Relaxed structures from a DFT study of interstitial H at the single Shockley stacking fault (4,2) on (0001) in SiC (P63mc)

They can include metastable forms and reference structures, such as a clean host or a free molecule. Learned potentials proposed many of the starting structures, and made any amorphous part.

A guest at one site (C144HSi144, charge +1), relaxed in r2SCAN:
289
Lattice="9.2357 -5.3322 0 0 10.6644 0 -1.5393 -0.8887 30.214" pbc="T T T"
Si 4.617 -2.667 0.003
Si 7.696 -2.667 0.003
Si 3.078 -0.001 0.003
Si 6.156 -0.001 0.003
Si 1.539 2.665 0.003
Si 4.617 2.665 0.003
Si 7.696 2.665 0.003
Si -0.001 5.332 0.003
Si 3.078 5.331 0.003
Si 6.156 5.331 0.003
Si 1.539 7.998 0.003
Si -0.001 10.663 0.003
C 4.617 -2.667 1.893
C 7.695 -2.667 1.893
C -0.001 -0.001 1.893
C 3.077 -0.001 1.893
C 6.156 -0.001 1.893
C 1.538 2.665 1.893
C 4.617 2.665 1.893
C 7.695 2.665 1.893
C -0.001 5.331 1.893
C 3.077 5.331 1.893
C 6.156 5.331 1.893
C 1.538 7.997 1.893
Si 6.156 -3.556 2.519
Si 1.538 -0.89 2.519
Si 4.617 -0.89 2.519
Si 7.695 -0.89 2.519
Si -0.001 1.776 2.519
Si 3.077 1.776 2.519
Si 6.156 1.776 2.519
Si 1.538 4.442 2.519
Si 4.617 4.442 2.519
Si 7.695 4.442 2.519
Si -0.001 7.108 2.519
Si 3.077 7.108 2.519
C 6.155 -3.556 4.405
C 1.537 -0.89 4.405
C 4.616 -0.89 4.405
C 7.694 -0.89 4.405
C -0.002 1.776 4.405
C 3.077 1.776 4.405
C 6.155 1.776 4.405
C 1.537 4.442 4.405
C 4.616 4.442 4.405
C 7.694 4.442 4.405
C -0.002 7.108 4.405
C 3.077 7.108 4.405
Si 7.694 -4.445 5.031
Si 3.077 -1.779 5.031
Si 6.155 -1.779 5.031
Si 1.537 0.887 5.031
Si 4.616 0.887 5.031
Si 7.694 0.887 5.031
Si -0.002 3.553 5.031
Si 3.077 3.553 5.031
Si 6.155 3.553 5.031
Si 1.537 6.219 5.031
Si 4.616 6.219 5.031
Si -0.002 8.885 5.031
C 7.694 -4.445 6.919
C 3.076 -1.779 6.919
C 6.155 -1.779 6.919
C 1.537 0.887 6.919
C 4.615 0.887 6.919
C 7.694 0.887 6.919
C -0.003 3.553 6.919
C 3.076 3.553 6.919
C 6.154 3.553 6.919
C 1.537 6.219 6.919
C 4.615 6.219 6.919
C -0.003 8.885 6.919
Si 4.615 -2.668 7.547
Si 7.694 -2.668 7.547
Si -0.003 -0.002 7.547
Si 3.076 -0.002 7.547
Si 6.154 -0.002 7.547
Si 1.537 2.664 7.547
Si 4.615 2.664 7.547
Si 7.694 2.664 7.547
Si -0.003 5.33 7.547
Si 3.076 5.33 7.547
Si 6.154 5.33 7.547
Si 1.537 7.996 7.547
C 4.615 -2.669 9.444
C 7.693 -2.668 9.443
C -0.003 -0.002 9.443
C 3.075 -0.002 9.443
C 6.154 -0.002 9.444
C 1.536 2.664 9.443
C 4.614 2.664 9.443
C 7.693 2.664 9.443
C -0.003 5.33 9.444
C 3.075 5.33 9.444
C 6.154 5.33 9.443
C 1.536 7.996 9.443
Si 7.693 -4.446 10.062
Si 3.076 -1.78 10.063
Si 6.154 -1.78 10.063
Si 1.536 0.886 10.062
Si 4.615 0.886 10.063
Si 7.693 0.887 10.063
Si -0.003 3.553 10.063
Si 3.075 3.553 10.063
Si 6.153 3.552 10.063
Si 1.536 6.219 10.063
Si 4.615 6.218 10.063
Si -0.003 8.885 10.062
C 7.692 -4.446 11.955
C 3.075 -1.78 11.955
C 6.154 -1.78 11.956
C 1.536 0.886 11.955
C 4.614 0.886 11.956
C 7.692 0.886 11.957
C -0.004 3.553 11.955
C 3.075 3.552 11.956
C 6.152 3.552 11.956
C 1.535 6.219 11.956
C 4.614 6.218 11.957
C -0.004 8.884 11.955
Si 6.153 -3.558 12.576
Si 1.535 -0.892 12.573
Si 4.615 -0.892 12.575
Si 7.692 -0.891 12.576
Si -0.005 1.775 12.573
Si 3.075 1.775 12.575
Si 6.153 1.775 12.577
Si 1.535 4.442 12.575
Si 4.614 4.441 12.577
Si 7.691 4.44 12.573
Si -0.004 7.107 12.576
Si 3.075 7.107 12.576
C 6.153 -3.558 14.472
C 1.535 -0.893 14.469
C 4.616 -0.893 14.471
C 7.692 -0.891 14.472
C -0.005 1.775 14.469
C 3.074 1.774 14.472
C 6.152 1.774 14.474
C 1.535 4.443 14.47
C 4.613 4.44 14.474
C 7.689 4.439 14.468
C -0.005 7.107 14.472
C 3.075 7.107 14.472
Si 4.615 -2.67 15.09
Si 7.691 -2.669 15.089
Si -0.01 -0.006 15.075
Si 3.077 -0.006 15.082
Si 6.153 -0.003 15.091
Si 1.534 2.667 15.082
Si 4.613 2.663 15.093
Si 7.692 2.663 15.091
Si -0.005 5.331 15.09
Si 3.074 5.33 15.091
Si 6.152 5.329 15.091
Si 1.535 7.994 15.089
C 4.615 -2.671 16.986
C 7.691 -2.669 16.987
C -0.017 -0.01 16.973
C 3.072 -0.008 16.982
C 6.153 -0.004 16.989
C 1.53 2.664 16.982
C 4.611 2.662 16.994
C 7.692 2.664 16.988
C -0.005 5.331 16.986
C 3.073 5.33 16.989
C 6.154 5.329 16.988
C 1.535 7.995 16.987
Si 1.515 0.874 17.533
Si 7.69 -4.444 17.609
Si 3.076 -1.788 17.606
Si 6.152 -1.781 17.615
Si 4.616 0.881 17.61
Si 7.692 0.889 17.614
Si -0.01 3.557 17.606
Si 3.072 3.556 17.609
Si 6.153 3.552 17.615
Si 1.534 6.218 17.615
Si 4.616 6.217 17.614
Si -0.004 8.881 17.609
H 2.529 1.458 19.376
C 7.718 -4.44 19.512
C 3.082 -1.813 19.509
C 6.154 -1.778 19.513
C 1.571 0.907 19.469
C 4.608 0.876 19.52
C 7.694 0.9 19.512
C -0.028 3.575 19.509
C 3.063 3.552 19.52
C 6.155 3.553 19.513
C 1.537 6.218 19.513
C 4.627 6.212 19.512
C 0.014 8.904 19.512
Si 4.631 -2.685 20.145
Si 7.685 -2.663 20.147
Si 6.166 -0.001 20.145
Si 7.695 2.674 20.144
Si 3.082 5.34 20.145
Si 6.163 5.327 20.144
Si -0.01 5.352 20.145
Si 1.537 7.986 20.147
Si 3.148 -0.105 20.19
Si -0.015 -0.009 20.166
Si 4.622 2.668 20.154
Si 1.483 2.778 20.19
C 4.62 -2.669 22.029
C 7.695 -2.665 22.029
C 0.013 0.007 22.027
C 3.079 -0.008 22.038
C 6.159 0.001 22.028
C 1.533 2.67 22.038
C 4.618 2.666 22.03
C 7.699 2.669 22.027
C -0.001 5.335 22.029
C 3.08 5.333 22.028
C 6.161 5.332 22.027
C 1.54 7.996 22.029
Si 6.158 -3.557 22.67
Si 1.54 -0.899 22.677
Si 4.631 -0.897 22.677
Si 7.697 -0.887 22.67
Si -0.008 1.782 22.677
Si 3.083 1.78 22.667
Si 6.16 1.778 22.668
Si 4.62 4.445 22.668
Si 7.696 4.443 22.667
Si 1.539 4.458 22.677
Si -0.001 7.111 22.67
Si 3.081 7.109 22.67
C 6.158 -3.555 24.556
C 1.539 -0.89 24.557
C 4.62 -0.889 24.558
C 7.697 -0.889 24.556
C 0 1.777 24.557
C 3.078 1.776 24.551
C 6.158 1.778 24.554
C 1.54 4.445 24.558
C 4.619 4.444 24.554
C 7.7 4.445 24.553
C 0 7.11 24.555
C 3.079 7.11 24.556
Si 4.619 -2.668 25.189
Si 7.695 -2.665 25.189
Si 0 0 25.19
Si 3.079 -0.001 25.188
Si 6.159 0.001 25.189
Si 1.539 2.666 25.188
Si 4.619 2.666 25.186
Si 7.697 2.666 25.187
Si -0.001 5.333 25.189
Si 3.081 5.333 25.189
Si 6.158 5.332 25.187
Si 1.54 7.996 25.189
C 4.618 -2.667 27.069
C 7.696 -2.666 27.069
C 0 0 27.069
C 3.079 0 27.068
C 6.157 0 27.069
C 1.54 2.666 27.068
C 4.617 2.665 27.066
C 7.696 2.666 27.067
C 0 5.332 27.069
C 3.079 5.332 27.069
C 6.158 5.331 27.067
C 1.539 7.998 27.069
Si 7.696 -4.444 27.7
Si 3.079 -1.778 27.7
Si 6.157 -1.778 27.701
Si 1.539 0.888 27.7
Si 4.618 0.888 27.7
Si 7.696 0.889 27.7
Si 0 3.554 27.7
Si 3.079 3.554 27.7
Si 6.157 3.554 27.699
Si 1.539 6.22 27.701
Si 4.618 6.22 27.7
Si 0 8.886 27.7
C 7.696 -4.444 29.582
C 3.078 -1.778 29.582
C 6.157 -1.778 29.582
C 1.539 0.888 29.582
C 4.617 0.888 29.582
C 7.696 0.888 29.582
C 0 3.554 29.582
C 3.078 3.554 29.582
C 6.156 3.554 29.581
C 1.539 6.22 29.582
C 4.618 6.22 29.582
C -0.001 8.886 29.582

A guest at one site (C144HSi144, charge +1), relaxed in r2SCAN:
289
Lattice="9.2357 -5.3322 0 0 10.6644 0 -1.5393 -0.8887 30.214" pbc="T T T"
Si 7.688 -2.657 0.003
Si 3.032 -0.161 -0.001
Si 6.149 0.004 0.005
Si 9.223 0.001 0.003
Si 1.493 2.692 0.023
Si 7.709 2.672 0.001
Si 4.733 2.786 -0.001
Si 3.066 5.343 0.006
Si 9.22 5.336 0.006
Si 6.171 5.358 0.003
Si 1.524 7.972 0.003
Si 4.618 7.984 0.001
H 3.582 1.487 0.305
C 4.615 -2.667 1.891
C 7.692 -2.663 1.893
C -0.005 0.002 1.894
C 3.07 -0.007 1.88
C 6.15 0.004 1.892
C 1.535 2.668 1.901
C 4.619 2.676 1.88
C 7.695 2.668 1.891
C -0.005 5.333 1.893
C 3.074 5.335 1.894
C 6.155 5.337 1.892
C 1.534 7.997 1.892
Si 6.155 -3.551 2.527
Si 1.524 -0.894 2.53
Si 4.618 -0.893 2.526
Si 7.692 -0.887 2.526
Si -0.009 1.778 2.53
Si 3.069 1.782 2.537
Si 6.161 1.778 2.526
Si 7.692 4.445 2.527
Si 1.534 4.451 2.53
Si 4.614 4.458 2.53
Si -0.004 7.109 2.527
Si 3.075 7.112 2.527
C 6.154 -3.553 4.407
C 1.536 -0.888 4.407
C 4.613 -0.888 4.405
C 7.692 -0.887 4.406
C -0.004 1.779 4.408
C 3.078 1.777 4.406
C 6.153 1.78 4.405
C 1.536 4.445 4.408
C 4.615 4.445 4.407
C 7.693 4.445 4.407
C -0.003 7.111 4.407
C 3.075 7.111 4.407
Si 7.692 -4.443 5.042
Si 3.075 -1.777 5.041
Si 6.154 -1.777 5.04
Si 1.534 0.889 5.041
Si 4.618 0.888 5.041
Si 7.694 0.89 5.04
Si -0.004 3.557 5.041
Si 3.075 3.559 5.041
Si 6.155 3.557 5.041
Si 1.536 6.223 5.042
Si 4.615 6.224 5.041
Si -0.005 8.887 5.041
C 7.694 -4.443 6.922
C 3.076 -1.777 6.921
C 6.154 -1.776 6.921
C 1.537 0.89 6.921
C 4.616 0.889 6.921
C 7.693 0.89 6.921
C -0.003 3.556 6.921
C 3.076 3.555 6.921
C 6.154 3.556 6.921
C 1.537 6.222 6.922
C 4.615 6.221 6.921
C -0.002 8.888 6.921
Si 4.615 -2.665 7.558
Si 7.694 -2.665 7.558
Si -0.003 0.001 7.558
Si 3.076 0 7.558
Si 6.155 0 7.558
Si 1.536 2.667 7.558
Si 4.616 2.667 7.558
Si 7.694 2.667 7.558
Si -0.003 5.333 7.558
Si 3.076 5.333 7.558
Si 6.155 5.333 7.558
Si 1.537 7.999 7.558
C 4.616 -2.666 9.447
C 7.694 -2.666 9.447
C -0.001 0 9.446
C 3.077 0 9.446
C 6.155 0 9.447
C 1.538 2.666 9.446
C 4.616 2.666 9.446
C 7.695 2.666 9.447
C -0.002 5.333 9.447
C 3.077 5.332 9.446
C 6.155 5.332 9.447
C 1.538 7.999 9.447
Si 7.695 -4.443 10.075
Si 3.077 -1.777 10.075
Si 6.155 -1.777 10.075
Si 1.538 0.889 10.075
Si 4.616 0.889 10.075
Si 7.695 0.889 10.075
Si -0.002 3.555 10.075
Si 3.077 3.555 10.075
Si 6.155 3.555 10.075
Si 1.538 6.221 10.075
Si 4.616 6.221 10.075
Si -0.002 8.887 10.075
C 7.695 -4.444 11.96
C 3.078 -1.778 11.96
C 6.156 -1.778 11.96
C 1.538 0.888 11.96
C 4.617 0.888 11.96
C 7.695 0.888 11.96
C -0.001 3.555 11.96
C 3.078 3.554 11.96
C 6.156 3.555 11.96
C 1.538 6.221 11.96
C 4.617 6.221 11.96
C -0.001 8.887 11.96
Si 6.156 -3.555 12.588
Si 1.538 -0.889 12.588
Si 4.617 -0.889 12.588
Si 7.696 -0.889 12.588
Si -0.001 1.777 12.588
Si 3.078 1.777 12.588
Si 6.156 1.777 12.588
Si 1.538 4.443 12.588
Si 4.617 4.443 12.588
Si 7.696 4.443 12.588
Si -0.001 7.109 12.588
Si 3.078 7.109 12.588
C 6.157 -3.556 14.475
C 1.539 -0.889 14.475
C 4.618 -0.889 14.475
C 7.696 -0.889 14.475
C 0 1.777 14.475
C 3.078 1.777 14.475
C 6.157 1.777 14.475
C 1.539 4.443 14.475
C 4.618 4.443 14.475
C 7.696 4.443 14.475
C 0 7.109 14.475
C 3.078 7.109 14.475
Si 4.618 -2.667 15.101
Si 7.696 -2.667 15.101
Si 0 -0.001 15.101
Si 3.079 -0.001 15.101
Si 6.157 -0.001 15.101
Si 1.539 2.665 15.101
Si 4.618 2.665 15.101
Si 7.696 2.665 15.101
Si 0 5.331 15.101
Si 3.079 5.331 15.101
Si 6.157 5.331 15.101
Si 1.539 7.998 15.101
C 4.619 -2.667 16.99
C 7.697 -2.667 16.99
C 0.001 -0.001 16.99
C 3.079 -0.001 16.99
C 6.158 -0.001 16.99
C 1.54 2.665 16.99
C 4.618 2.665 16.99
C 7.697 2.665 16.99
C 0.001 5.331 16.99
C 3.079 5.331 16.99
C 6.158 5.331 16.99
C 1.54 7.997 16.99
Si 7.697 -4.445 17.618
Si 3.079 -1.779 17.618
Si 6.158 -1.779 17.618
Si 1.54 0.888 17.618
Si 4.619 0.887 17.618
Si 7.697 0.888 17.618
Si 0.001 3.554 17.618
Si 3.079 3.554 17.618
Si 6.158 3.554 17.618
Si 1.54 6.22 17.618
Si 4.619 6.219 17.618
Si 0.001 8.886 17.618
C 7.698 -4.445 19.515
C 3.08 -1.779 19.515
C 6.159 -1.779 19.515
C 1.541 0.887 19.515
C 4.619 0.887 19.515
C 7.698 0.887 19.515
C 0.002 3.553 19.515
C 3.08 3.553 19.515
C 6.159 3.553 19.515
C 1.541 6.219 19.515
C 4.619 6.219 19.515
C 0.001 8.886 19.515
Si 4.62 -2.668 20.134
Si 7.698 -2.668 20.134
Si 0.002 -0.001 20.134
Si 3.08 -0.002 20.134
Si 6.159 -0.002 20.134
Si 1.541 2.664 20.134
Si 4.619 2.664 20.134
Si 7.698 2.665 20.134
Si 0.002 5.33 20.134
Si 3.08 5.33 20.134
Si 6.159 5.33 20.134
Si 1.541 7.997 20.134
C 4.62 -2.668 22.026
C 7.699 -2.668 22.027
C 0.003 -0.002 22.028
C 3.081 -0.002 22.027
C 6.16 -0.002 22.026
C 1.541 2.664 22.028
C 4.62 2.664 22.026
C 7.699 2.665 22.027
C 0.003 5.33 22.027
C 3.08 5.33 22.027
C 6.16 5.33 22.027
C 1.541 7.997 22.026
Si 4.621 -0.891 22.649
Si 6.16 -3.557 22.652
Si 1.541 -0.891 22.651
Si 7.699 -0.891 22.652
Si 0.002 1.775 22.653
Si 3.081 1.776 22.651
Si 6.159 1.775 22.65
Si 1.542 4.44 22.653
Si 4.621 4.442 22.651
Si 7.7 4.442 22.653
Si 0.002 7.107 22.651
Si 3.081 7.108 22.65
C 4.622 -0.892 24.549
C 6.159 1.775 24.549
C 3.081 7.108 24.549
C 6.16 -3.557 24.551
C 1.543 -0.891 24.553
C 7.699 -0.891 24.551
C 0.003 1.775 24.556
C 3.082 1.775 24.553
C 1.543 4.438 24.556
C 4.622 4.443 24.551
C 7.702 4.442 24.556
C 0.002 7.106 24.551
Si 4.621 -2.669 25.166
Si 7.698 -2.668 25.171
Si 0.006 -0.001 25.172
Si 3.085 -0.005 25.161
Si 6.161 -0.002 25.166
Si 1.542 2.661 25.172
Si 4.622 2.666 25.165
Si 7.698 2.662 25.166
Si 0.002 5.328 25.17
Si 3.082 5.332 25.166
Si 6.161 5.331 25.17
Si 1.541 7.994 25.165
C 4.621 -2.669 27.061
C 7.697 -2.667 27.066
C 0.012 -0.001 27.082
C 3.095 -0.01 27.063
C 6.161 -0.002 27.061
C 1.545 2.655 27.082
C 4.621 2.667 27.061
C 7.695 2.661 27.06
C 0.003 5.326 27.065
C 3.081 5.335 27.06
C 6.163 5.331 27.065
C 1.539 7.994 27.061
Si 7.698 -4.441 27.69
Si 3.082 -1.791 27.676
Si 6.157 -1.778 27.686
Si 1.571 0.87 27.658
Si 4.63 0.892 27.676
Si 7.698 0.884 27.683
Si -0.002 3.551 27.69
Si 3.086 3.564 27.673
Si 6.16 3.556 27.685
Si 1.539 6.217 27.685
Si 4.623 6.221 27.683
Si -0.005 8.875 27.673
C 7.69 -4.44 29.582
C 3.071 -1.785 29.571
C 6.145 -1.771 29.579
C 1.514 0.903 29.593
C 4.62 0.899 29.571
C 7.689 0.881 29.575
C -0.006 3.558 29.582
C 3.083 3.602 29.565
C 6.153 3.558 29.578
C 1.534 6.221 29.578
C 4.62 6.23 29.575
C -0.039 8.858 29.565

A guest at one site (C144HSi144, charge +1), relaxed in r2SCAN:
289
Lattice="9.2357 -5.3322 0 0 10.6644 0 -1.5393 -0.8887 30.214" pbc="T T T"
Si 4.616 -2.666 0.004
Si 7.687 -2.663 0.008
Si 6.165 0 0.007
Si 9.234 0.007 0.007
Si 7.709 2.669 0.008
Si 3.08 5.335 0.015
Si 6.162 5.339 0.007
Si 9.23 5.333 0.007
Si 1.544 7.998 0.004
Si 1.468 2.687 0.067
Si 4.692 2.687 0.068
C 4.617 -2.658 1.892
C 7.696 -2.661 1.897
C -0.001 0.006 1.895
C 3.08 0.022 1.869
C 6.161 0.006 1.895
C 1.53 2.674 1.924
C 4.63 2.674 1.924
C 7.699 2.671 1.897
C 0.002 5.339 1.896
C 3.08 5.336 1.901
C 6.158 5.339 1.896
C 1.543 8.007 1.892
Si 6.156 -3.548 2.528
Si 1.538 -0.88 2.521
Si 4.622 -0.88 2.521
Si 7.699 -0.884 2.529
Si -0.01 1.778 2.542
Si 3.08 1.787 2.536
Si 6.171 1.778 2.542
Si 7.696 4.448 2.529
Si 1.538 4.458 2.54
Si 4.622 4.459 2.541
Si 0.004 7.117 2.528
Si 3.08 7.117 2.529
C 6.157 -3.549 4.41
C 1.544 -0.881 4.403
C 4.616 -0.881 4.403
C 7.698 -0.883 4.41
C -0.002 1.781 4.417
C 3.08 1.782 4.411
C 6.162 1.781 4.417
C 7.697 4.449 4.41
C 1.54 4.45 4.416
C 4.62 4.45 4.416
C 0.003 7.115 4.41
C 3.08 7.116 4.409
Si 7.694 -4.439 5.046
Si 3.08 -1.772 5.04
Si 6.157 -1.771 5.04
Si 1.54 0.893 5.044
Si 4.62 0.893 5.044
Si 7.701 0.893 5.046
Si 0 3.56 5.046
Si 3.08 3.561 5.046
Si 6.16 3.56 5.046
Si 1.541 6.228 5.045
Si 4.619 6.228 5.046
Si 0.003 8.893 5.04
C 7.696 -4.44 6.926
C 3.08 -1.773 6.922
C 6.157 -1.773 6.922
C 1.541 0.892 6.924
C 4.619 0.892 6.924
C 7.699 0.892 6.926
C 0.001 3.558 6.926
C 3.08 3.558 6.926
C 6.159 3.558 6.926
C 1.541 6.225 6.926
C 4.619 6.225 6.926
C 0.003 8.892 6.922
Si 4.619 -2.662 7.56
Si 7.697 -2.662 7.56
Si 0.001 0.003 7.56
Si 3.08 0.003 7.56
Si 6.159 0.003 7.56
Si 1.54 2.669 7.561
Si 4.62 2.669 7.561
Si 7.699 2.67 7.56
Si 0.002 5.336 7.562
Si 3.08 5.336 7.561
Si 6.158 5.336 7.562
Si 1.541 8.003 7.56
C 4.619 -2.664 9.449
C 7.697 -2.664 9.449
C 0.001 0.002 9.449
C 3.08 0.002 9.449
C 6.159 0.002 9.449
C 1.541 2.668 9.449
C 4.619 2.668 9.449
C 7.698 2.668 9.449
C 0.002 5.334 9.45
C 3.08 5.334 9.449
C 6.158 5.334 9.45
C 1.541 8.001 9.449
Si 7.697 -4.442 10.076
Si 3.08 -1.776 10.076
Si 6.158 -1.776 10.076
Si 1.541 0.89 10.076
Si 4.619 0.89 10.076
Si 7.698 0.89 10.076
Si 0.001 3.556 10.076
Si 3.08 3.556 10.076
Si 6.159 3.556 10.076
Si 1.541 6.223 10.076
Si 4.619 6.223 10.076
Si 0.002 8.889 10.076
C 7.698 -4.443 11.961
C 3.08 -1.777 11.961
C 6.158 -1.777 11.961
C 1.541 0.889 11.961
C 4.619 0.889 11.961
C 7.698 0.889 11.961
C 0.001 3.555 11.961
C 3.08 3.555 11.961
C 6.158 3.555 11.961
C 1.541 6.221 11.961
C 4.619 6.221 11.961
C 0.001 8.887 11.961
Si 6.158 -3.555 12.588
Si 1.541 -0.889 12.588
Si 4.619 -0.889 12.588
Si 7.698 -0.889 12.588
Si 0.001 1.777 12.588
Si 3.08 1.777 12.588
Si 6.158 1.777 12.588
Si 1.541 4.443 12.588
Si 4.619 4.443 12.588
Si 7.698 4.443 12.588
Si 0.001 7.109 12.588
Si 3.08 7.109 12.588
C 6.158 -3.557 14.476
C 1.54 -0.891 14.476
C 4.619 -0.891 14.476
C 7.698 -0.891 14.476
C 0.001 1.775 14.476
C 3.08 1.775 14.476
C 6.158 1.776 14.476
C 1.54 4.442 14.476
C 4.619 4.442 14.476
C 7.698 4.442 14.476
C 0.001 7.108 14.476
C 3.08 7.108 14.476
Si 4.619 -2.668 15.1
Si 7.698 -2.668 15.1
Si 0.001 -0.002 15.1
Si 3.08 -0.002 15.1
Si 6.158 -0.002 15.1
Si 1.54 2.664 15.1
Si 4.619 2.664 15.1
Si 7.698 2.664 15.1
Si 0.001 5.33 15.1
Si 3.08 5.33 15.1
Si 6.158 5.33 15.1
Si 1.54 7.996 15.1
C 4.619 -2.67 16.99
C 7.698 -2.67 16.99
C 0.001 -0.004 16.99
C 3.08 -0.004 16.99
C 6.158 -0.004 16.99
C 1.54 2.662 16.99
C 4.619 2.662 16.99
C 7.698 2.662 16.99
C 0.001 5.328 16.99
C 3.08 5.328 16.99
C 6.158 5.328 16.99
C 1.54 7.994 16.99
Si 7.697 -4.448 17.617
Si 3.08 -1.782 17.617
Si 6.158 -1.781 17.617
Si 1.54 0.885 17.617
Si 4.619 0.885 17.617
Si 7.698 0.885 17.617
Si 0.001 3.551 17.617
Si 3.08 3.551 17.617
Si 6.158 3.551 17.617
Si 1.54 6.217 17.617
Si 4.619 6.217 17.617
Si 0.001 8.883 17.617
C 7.697 -4.449 19.514
C 3.08 -1.783 19.514
C 6.158 -1.783 19.514
C 1.54 0.883 19.514
C 4.619 0.883 19.514
C 7.698 0.883 19.513
C 0.001 3.549 19.514
C 3.08 3.549 19.514
C 6.158 3.549 19.514
C 1.54 6.215 19.514
C 4.619 6.215 19.513
C 0.001 8.881 19.514
Si 4.619 -2.673 20.132
Si 7.697 -2.672 20.132
Si 0.001 -0.006 20.131
Si 3.08 -0.006 20.131
Si 6.159 -0.006 20.132
Si 1.54 2.66 20.131
Si 4.619 2.66 20.132
Si 7.698 2.66 20.132
Si 0.001 5.326 20.132
Si 3.08 5.326 20.132
Si 6.158 5.326 20.132
Si 1.54 7.992 20.132
C 4.619 -2.675 22.025
C 7.697 -2.673 22.025
C 0 -0.008 22.025
C 3.081 -0.008 22.025
C 6.159 -0.007 22.024
C 1.54 2.659 22.025
C 4.62 2.659 22.025
C 7.697 2.657 22.025
C 0.001 5.325 22.026
C 3.08 5.325 22.026
C 6.157 5.325 22.024
C 1.54 7.99 22.025
Si 6.158 -3.563 22.65
Si 1.54 -0.898 22.645
Si 4.622 -0.898 22.646
Si 0 1.77 22.646
Si 3.081 1.77 22.646
Si 6.158 1.769 22.65
Si 1.54 4.437 22.649
Si 7.695 4.434 22.646
Si 7.698 -0.896 22.651
Si 4.619 4.436 22.651
Si 0.001 7.101 22.65
Si 3.08 7.101 22.65
C 1.54 -0.899 24.547
C 4.624 -0.901 24.546
C -0.001 1.768 24.548
C 3.081 1.768 24.548
C 7.692 4.431 24.546
C 6.159 -3.565 24.55
C 7.698 -0.898 24.552
C 6.158 1.767 24.55
C 1.54 4.436 24.551
C 4.619 4.435 24.552
C 0.001 7.1 24.551
C 3.08 7.1 24.551
Si -0.008 -0.015 25.143
Si 3.089 -0.015 25.143
Si 4.62 -2.678 25.168
Si 7.695 -2.674 25.168
Si 6.16 -0.008 25.17
Si 1.54 2.66 25.151
Si 4.622 2.658 25.168
Si 7.696 2.654 25.168
Si 0 5.323 25.17
Si 3.081 5.323 25.17
Si 6.157 5.324 25.17
Si 1.54 7.985 25.167
C 4.621 -2.678 27.063
C 7.695 -2.675 27.064
C -0.016 -0.024 27.051
C 3.097 -0.024 27.051
C 6.157 -0.008 27.066
C 1.541 2.644 27.061
C 4.622 2.658 27.064
C 7.696 2.654 27.063
C 0.002 5.32 27.066
C 3.079 5.32 27.066
C 6.16 5.324 27.066
C 1.541 7.986 27.062
Si 1.54 0.822 27.524
Si 7.689 -4.444 27.692
Si 3.084 -1.802 27.683
Si 6.155 -1.784 27.692
Si 4.628 0.888 27.692
Si 7.697 0.879 27.691
Si -0.012 3.547 27.689
Si 3.093 3.547 27.688
Si 6.161 3.548 27.692
Si 1.54 6.208 27.692
Si 4.619 6.212 27.691
Si -0.003 8.863 27.683
H 1.545 1.84 28.959
C 7.69 -4.445 29.585
C 3.079 -1.766 29.572
C 6.158 -1.777 29.582
C 1.54 0.946 29.62
C 4.627 0.887 29.585
C 7.702 0.892 29.58
C -0.001 3.548 29.588
C 3.082 3.548 29.588
C 6.159 3.555 29.582
C 1.541 6.219 29.581
C 4.615 6.224 29.58
C 0.002 8.898 29.572
Si 1.541 -0.914 30.2
